Relaxed structures from a DFT study of InCl3 adsorbed on bare Ge(100), with buckled dimers (p(2×2))

They can include metastable forms and reference structures, such as a clean host or a free molecule. Learned potentials proposed many of the starting structures, and made any amorphous part.

A slab (Cl3Ge56H16In), relaxed in r2SCAN+rVV10 with the first 32 atoms held:
76
Lattice="11.3135 0 0 0 11.3135 0 0 0 31" pbc="T T F"
H 3.683 0.842 5.007
H 9.322 0.855 5
H 4.815 1.974 5.007
H 10.459 1.992 5
H 0.855 3.665 5
H 6.498 3.683 5.007
H 1.992 4.802 5
H 7.63 4.815 5.007
H 3.665 6.511 5
H 9.34 6.498 5.007
H 4.802 7.649 5
H 10.472 7.63 5.007
H 0.842 9.34 5.007
H 6.511 9.322 5
H 1.974 10.472 5.007
H 7.649 10.459 5
Ge 2.828 0 5.938
Ge 8.485 0 5.938
Ge 0 2.828 5.938
Ge 5.657 2.828 5.938
Ge 2.828 5.657 5.938
Ge 8.485 5.657 5.938
Ge 0 8.485 5.938
Ge 5.657 8.485 5.938
Ge 1.414 1.414 7.353
Ge 7.071 1.414 7.353
Ge 4.243 4.243 7.353
Ge 9.899 4.243 7.353
Ge 1.414 7.071 7.353
Ge 7.071 7.071 7.353
Ge 4.243 9.899 7.353
Ge 9.899 9.899 7.353
Ge 5.681 11.277 8.749
Ge 11.302 0.017 8.76
Ge 8.526 2.79 8.756
Ge 2.783 2.872 8.755
Ge 5.651 5.666 8.761
Ge 11.304 5.662 8.764
Ge 2.869 8.457 8.761
Ge 8.447 8.521 8.773
Ge 4.239 1.413 10.037
Ge 7.128 4.253 10.085
Ge 9.865 7.089 10.125
Ge 1.423 9.887 10.091
Ge 1.373 4.262 10.243
Ge 4.281 7.081 10.248
Ge 9.895 1.381 10.258
Ge 7.052 9.906 10.281
Ge 5.688 2.79 11.378
Ge 2.837 0.032 11.454
Ge 8.471 5.672 11.536
Ge 0.018 8.489 11.488
Ge 2.801 5.701 11.643
Ge 11.231 2.872 11.695
Ge 5.688 8.463 11.765
Ge 8.487 11.29 11.752
Ge 4.308 4.169 12.803
Ge 1.392 1.366 12.976
Ge 1.432 7.218 13.021
Ge 7.141 1.624 13.061
Ge 9.71 4.234 13.09
Ge 9.817 9.669 13.117
Ge 4.064 9.857 13.052
Ge 7.224 7.06 13.152
Ge 5.078 0.606 13.87
Ge 0.652 10.515 13.866
Ge 3.295 2.382 14.134
Ge 6.198 5.013 14.109
Ge 10.806 6.188 14.103
Ge 2.399 8.876 14.669
Ge 8.03 3.275 14.756
Ge 8.962 7.961 14.804
Cl 0.671 5.295 16.038
Cl 4.908 5.545 16.058
In 2.872 3.855 16.246
Cl 2.77 3.73 18.566

A slab (Cl3Ge56H16In), relaxed in r2SCAN+rVV10 with the first 32 atoms held:
76
Lattice="11.3135 0 0 0 11.3135 0 0 0 31" pbc="T T F"
H 3.683 0.842 5.007
H 9.322 0.855 5
H 4.815 1.974 5.007
H 10.459 1.992 5
H 0.855 3.665 5
H 6.498 3.683 5.007
H 1.992 4.802 5
H 7.63 4.815 5.007
H 3.665 6.511 5
H 9.34 6.498 5.007
H 4.802 7.649 5
H 10.472 7.63 5.007
H 0.842 9.34 5.007
H 6.511 9.322 5
H 1.974 10.472 5.007
H 7.649 10.459 5
Ge 2.828 0 5.938
Ge 8.485 0 5.938
Ge 0 2.828 5.938
Ge 5.657 2.828 5.938
Ge 2.828 5.657 5.938
Ge 8.485 5.657 5.938
Ge 0 8.485 5.938
Ge 5.657 8.485 5.938
Ge 1.414 1.414 7.353
Ge 7.071 1.414 7.353
Ge 4.243 4.243 7.353
Ge 9.899 4.243 7.353
Ge 1.414 7.071 7.353
Ge 7.071 7.071 7.353
Ge 4.243 9.899 7.353
Ge 9.899 9.899 7.353
Ge 2.869 8.449 8.75
Ge 5.653 0.001 8.771
Ge 11.302 0.02 8.755
Ge 8.524 2.798 8.758
Ge 2.788 2.864 8.77
Ge 0.019 5.624 8.759
Ge 5.649 5.667 8.757
Ge 8.453 8.515 8.761
Ge 4.208 1.434 10.125
Ge 7.093 4.234 10.091
Ge 9.899 7.07 10.072
Ge 1.452 9.906 10.062
Ge 4.25 7.043 10.242
Ge 7.055 9.916 10.245
Ge 9.925 1.422 10.253
Ge 1.389 4.237 10.283
Ge 0.055 8.462 11.39
Ge 2.787 0.02 11.518
Ge 5.672 2.837 11.492
Ge 8.517 5.638 11.477
Ge 8.468 0.036 11.677
Ge 2.823 5.656 11.712
Ge 5.611 8.518 11.682
Ge 11.309 2.808 11.778
Ge 10 9.841 12.863
Ge 7.061 6.997 12.984
Ge 1.47 7.266 13.005
Ge 1.523 1.384 13.149
Ge 7.096 1.555 13.087
Ge 4.162 4.066 13.076
Ge 9.719 4.201 13.094
Ge 4.058 9.854 13.069
Ge 4.94 0.679 13.839
Ge 6.306 4.856 13.905
Ge 10.814 6.211 14.031
Ge 9.029 7.963 14.066
Ge 0.643 10.587 14.155
Ge 3.258 2.36 14.693
Ge 8.059 3.228 14.728
Ge 2.436 8.835 14.717
Cl 11.169 6.285 16.34
Cl 10.982 10.716 16.325
In 9.55 8.487 16.552
Cl 9.208 8.595 18.843

A slab (Cl3Ge56H16In), relaxed in r2SCAN+rVV10 with the first 32 atoms held:
76
Lattice="11.3135 0 0 0 11.3135 0 0 0 31" pbc="T T F"
H 3.683 0.842 5.007
H 9.322 0.855 5
H 4.815 1.974 5.007
H 10.459 1.992 5
H 0.855 3.665 5
H 6.498 3.683 5.007
H 1.992 4.802 5
H 7.63 4.815 5.007
H 3.665 6.511 5
H 9.34 6.498 5.007
H 4.802 7.649 5
H 10.472 7.63 5.007
H 0.842 9.34 5.007
H 6.511 9.322 5
H 1.974 10.472 5.007
H 7.649 10.459 5
Ge 2.828 0 5.938
Ge 8.485 0 5.938
Ge 0 2.828 5.938
Ge 5.657 2.828 5.938
Ge 2.828 5.657 5.938
Ge 8.485 5.657 5.938
Ge 0 8.485 5.938
Ge 5.657 8.485 5.938
Ge 1.414 1.414 7.353
Ge 7.071 1.414 7.353
Ge 4.243 4.243 7.353
Ge 9.899 4.243 7.353
Ge 1.414 7.071 7.353
Ge 7.071 7.071 7.353
Ge 4.243 9.899 7.353
Ge 9.899 9.899 7.353
Ge 11.311 0.015 8.76
Ge 8.519 2.792 8.755
Ge 2.791 2.865 8.758
Ge 0.003 5.646 8.76
Ge 5.637 5.669 8.757
Ge 2.862 8.462 8.762
Ge 8.45 8.518 8.766
Ge 5.675 11.295 8.764
Ge 4.218 1.417 10.082
Ge 7.093 4.239 10.081
Ge 9.891 7.089 10.098
Ge 1.417 9.878 10.106
Ge 9.91 1.397 10.24
Ge 1.402 4.26 10.249
Ge 4.253 7.062 10.244
Ge 7.066 9.916 10.268
Ge 5.657 2.818 11.447
Ge 2.815 0.026 11.498
Ge 8.48 5.651 11.483
Ge 11.312 8.48 11.481
Ge 11.278 2.856 11.688
Ge 2.777 5.717 11.696
Ge 5.662 8.47 11.709
Ge 8.539 11.283 11.718
Ge 1.391 1.34 13.046
Ge 7.149 1.562 13.01
Ge 4.313 4.258 12.971
Ge 9.768 4.284 13.052
Ge 1.386 7.235 13.064
Ge 7.278 7.171 13.077
Ge 9.916 9.72 13.055
Ge 4.041 9.784 13.054
Ge 5.132 0.491 13.829
Ge 6.447 5.027 13.868
Ge 3.397 2.291 14.106
Ge 10.697 6.305 14.172
Ge 0.598 10.6 14.216
Ge 8.077 3.251 14.636
Ge 8.929 8.108 14.73
Ge 2.411 8.842 14.724
In 11.204 2.792 15.589
Cl 0.083 5.666 16.25
Cl 3.043 2.667 16.269
Cl 11.203 11.183 16.286
